Relaxed surfaces of Na2MgSi (P63/mmc)

Miller indices refer to the conventional cell with roughly a = 4.8 Å, c = 9.8 Å. A slab's termination, or an adsorbate's site, needn't be the most stable one. Unless it was free, the lattice is the bulk crystal's, which may come from another functional.

A (0001) slab (4 Mg, 8 Na and 4 Si atoms), relaxed in r2SCAN:
16
Lattice="4.7484 0 0 -2.3742 4.1122 0 0 0 32.5713" pbc="T T F"
Na 0 2.741 7.439
Si 2.374 1.371 9.045
Mg 0 0 9.084
Na 0 2.741 10.711
Na 2.374 1.371 12.231
Mg 0 0 13.878
Si 0 2.741 13.88
Na 2.374 1.371 15.524
Na 0 2.741 17.047
Mg 0 0 18.693
Si 2.374 1.371 18.691
Na 0 2.741 20.34
Na 2.374 1.371 21.86
Mg 0 0 23.487
Si 0 2.741 23.526
Na 2.374 1.371 25.132
